Relaxed structures: Pnma IrSi(101) on Pmmn TaNi3(001)

3 cells of IrSi(101) on 4 of TaNi3(001), with [10-1] along [100]; the film is strained by +3.5% and +0.7% in the plane and −1.7% along its normal. The learned potential PET-MAD placed the film on the substrate, for up to three pairs of terminations. DFT then relaxed up to 6 Å on each side of the interface, with the rest of the substrate held and the rest of the film rigid, and the same atoms of each slab alone.

The interface (36 Ir, 72 Ni, 36 Si and 24 Ta atoms), relaxed in r2SCAN+rVV10:
168
Lattice="8.397 0 0 0 10.0858 0 0 0 38.4" pbc="T T F"
Ni 2.099 1.278 7.078
Ni 6.297 1.278 7.078
Ni 2.1 3.763 7.077
Ni 6.299 3.763 7.077
Ni 2.099 6.321 7.078
Ni 6.297 6.321 7.078
Ni 2.1 8.806 7.077
Ni 6.299 8.806 7.077
Ni 0.001 2.52 7.727
Ni 4.199 2.52 7.727
Ni 0.001 7.563 7.727
Ni 4.199 7.563 7.727
Ta 0.002 0 7.881
Ta 4.201 0 7.881
Ta 0.002 5.043 7.881
Ta 4.201 5.043 7.881
Ta 2.1 2.522 9.208
Ta 6.298 2.522 9.208
Ta 2.1 7.565 9.208
Ta 6.298 7.565 9.208
Ni 2.101 0 9.39
Ni 6.299 0 9.39
Ni 2.101 5.043 9.39
Ni 6.299 5.043 9.39
Ni 0.001 1.249 10.071
Ni 4.2 1.249 10.071
Ni 0.001 3.792 10.071
Ni 4.2 3.792 10.071
Ni 0.001 6.292 10.071
Ni 4.2 6.292 10.071
Ni 0.001 8.835 10.071
Ni 4.2 8.835 10.071
Ni 2.1 1.267 11.503
Ni 6.299 1.267 11.503
Ni 2.099 3.776 11.502
Ni 6.298 3.776 11.502
Ni 2.1 6.31 11.503
Ni 6.299 6.31 11.503
Ni 2.099 8.819 11.502
Ni 6.298 8.819 11.502
Ni 0 2.521 12.214
Ni 4.199 2.521 12.214
Ni 0 7.564 12.214
Ni 4.199 7.564 12.214
Ta 0 0 12.352
Ta 4.199 0 12.352
Ta 0 5.043 12.352
Ta 4.199 5.043 12.352
Ta 2.099 2.521 13.704
Ta 6.298 2.521 13.704
Ta 2.099 7.564 13.704
Ta 6.298 7.564 13.704
Ni 2.099 0 13.842
Ni 6.298 0 13.842
Ni 2.099 5.043 13.842
Ni 6.298 5.043 13.842
Ni 4.19 1.293 14.526
Ni 4.19 3.758 14.537
Ni 4.197 6.31 14.509
Ni 4.196 8.81 14.503
Ni 8.392 1.267 14.566
Ni 8.391 3.776 14.569
Ni 0.005 6.301 14.569
Ni 0.006 8.827 14.571
Ni 2.068 1.277 16.024
Ni 6.308 1.287 16.016
Ni 2.068 3.761 16.029
Ni 6.302 3.753 16.021
Ni 2.095 6.312 16.023
Ni 6.325 6.303 15.99
Ni 2.101 8.801 16.02
Ni 6.324 8.816 15.995
Ta 4.198 0.004 16.633
Ni 4.225 7.554 16.579
Ni 4.182 2.52 16.705
Ta 4.195 5.049 16.666
Ni 0.063 7.559 16.715
Ta 8.394 0.025 16.818
Ni 8.355 2.521 16.764
Ta 8.388 5.017 16.821
Ta 6.395 7.555 18.237
Ta 1.963 2.505 18.304
Ta 6.275 2.507 18.34
Ni 6.324 0.007 18.392
Ni 6.309 5.01 18.374
Ni 2.059 5.051 18.389
Ta 2.128 7.541 18.397
Ni 2.081 10.056 18.384
Ni 4.279 8.749 18.665
Ni 4.167 1.164 18.802
Ni 4.154 3.836 18.803
Ni 4.304 6.361 18.758
Ni 8.385 6.291 18.919
Ni 0.035 8.819 18.876
Ni 8.361 1.212 19.236
Ni 8.336 3.807 19.224
Si 3.376 5.365 20.381
Si 3.476 9.628 20.396
Si 3.655 2.478 20.477
Si 6.989 6.032 20.711
Si 7.222 9.251 20.711
Ir 5.56 0.91 20.933
Ir 5.594 4.079 20.865
Ir 5.384 7.828 20.87
Si 7.343 2.518 21.028
Ir 1.246 6.038 21
Ir 1.281 9.132 20.998
Ir 1.343 2.578 21.117
Ir 7.814 0.707 22.599
Ir 7.782 4.426 22.561
Ir 3.624 5.835 22.645
Ir 7.737 7.599 22.598
Ir 3.589 9.335 22.7
Si 1.843 0.864 22.776
Ir 3.595 2.614 22.764
Si 1.81 4.283 22.777
Si 1.885 7.587 22.765
Si 5.401 7.615 23.301
Si 5.463 0.852 23.394
Si 5.474 4.268 23.361
Si 7.44 2.571 24.209
Si 7.365 5.973 24.322
Si 7.364 9.226 24.331
Si 2.548 2.566 24.912
Si 2.58 5.924 24.863
Si 2.546 9.278 24.874
Ir 0.821 0.883 25.005
Ir 5.095 2.577 25.002
Ir 0.814 4.273 24.992
Ir 5.041 5.968 25.02
Ir 0.838 7.571 24.991
Ir 5.039 9.236 25.042
Ir 3.104 0.881 26.676
Ir 7.311 2.563 26.713
Ir 3.104 4.243 26.676
Ir 7.311 5.925 26.713
Ir 3.104 7.605 26.676
Ir 7.311 9.287 26.713
Si 5.606 0.886 26.852
Si 5.606 4.248 26.852
Si 5.606 7.61 26.852
Si 0.765 0.876 27.426
Si 0.765 4.238 27.426
Si 0.765 7.6 27.426
Si 2.708 2.561 28.354
Si 2.708 5.923 28.354
Si 2.708 9.285 28.354
Ir 4.51 0.882 28.994
Si 6.29 2.557 28.986
Ir 4.51 4.244 28.994
Si 6.29 5.919 28.986
Ir 4.51 7.606 28.994
Si 6.29 9.281 28.986
Ir 0.366 2.56 29.09
Ir 0.366 5.922 29.09
Ir 0.366 9.284 29.09
Ir 6.846 0.875 30.596
Ir 6.846 4.237 30.596
Ir 6.846 7.599 30.596
Ir 2.713 2.557 30.741
Ir 2.713 5.919 30.741
Ir 2.713 9.281 30.741
Si 0.865 0.877 30.853
Si 0.865 4.239 30.853
Si 0.865 7.601 30.853
Si 4.516 0.873 31.338
Si 4.516 4.235 31.338
Si 4.516 7.597 31.338

The strained slab of Pnma IrSi(101) alone (36 Ir and 36 Si atoms), relaxed in r2SCAN+rVV10:
72
Lattice="8.397 0 0 0 10.0858 0 0 0 24" pbc="T T F"
Si 3.48 2.145 6.44
Si 3.547 9.345 6.52
Si 7.277 2.494 6.82
Si 2.942 4.491 6.787
Si 7.273 9.408 7
Ir 5.382 0.903 7.083
Ir 5.32 3.896 7.123
Ir 5.465 7.973 7.098
Ir 1.258 2.599 7.159
Si 6.866 5.847 7.173
Ir 1.254 9.407 7.297
Ir 1.008 5.733 7.392
Ir 3.532 5.848 8.721
Ir 7.736 7.623 8.717
Ir 7.698 0.994 8.764
Ir 7.65 4.034 8.769
Si 1.797 7.569 8.804
Ir 3.491 2.536 8.88
Ir 3.566 9.35 8.88
Si 1.747 0.913 8.954
Si 1.699 4.161 9.018
Si 5.357 7.608 9.431
Si 5.364 0.869 9.525
Si 5.351 4.199 9.502
Si 7.321 5.886 10.376
Si 7.318 9.286 10.422
Si 7.259 2.536 10.528
Si 2.54 5.926 10.956
Si 2.484 9.245 11.011
Si 2.449 2.546 11.062
Ir 4.994 5.939 11.107
Ir 0.776 7.542 11.111
Ir 0.736 0.844 11.164
Ir 4.944 2.55 11.21
Ir 0.738 4.3 11.169
Ir 5.001 9.231 11.187
Ir 3.026 0.861 12.827
Ir 3.026 4.223 12.827
Ir 3.026 7.585 12.827
Ir 7.233 2.544 12.864
Ir 7.233 5.905 12.864
Ir 7.233 9.267 12.864
Si 5.528 0.866 13.003
Si 5.528 4.228 13.003
Si 5.528 7.59 13.003
Si 0.687 0.856 13.577
Si 0.687 4.218 13.577
Si 0.687 7.58 13.577
Si 2.63 2.541 14.504
Si 2.63 5.903 14.504
Si 2.63 9.265 14.504
Ir 4.432 0.862 15.145
Si 6.212 2.537 15.137
Ir 4.432 4.224 15.145
Si 6.212 5.899 15.137
Ir 4.432 7.586 15.145
Si 6.212 9.261 15.137
Ir 0.288 2.54 15.241
Ir 0.288 5.902 15.241
Ir 0.288 9.264 15.241
Ir 6.769 0.855 16.747
Ir 6.769 4.216 16.747
Ir 6.769 7.579 16.747
Ir 2.635 2.537 16.892
Ir 2.635 5.899 16.892
Ir 2.635 9.261 16.892
Si 0.787 0.858 17.003
Si 0.787 4.219 17.003
Si 0.787 7.581 17.003
Si 4.438 0.853 17.489
Si 4.438 4.215 17.489
Si 4.438 7.577 17.489
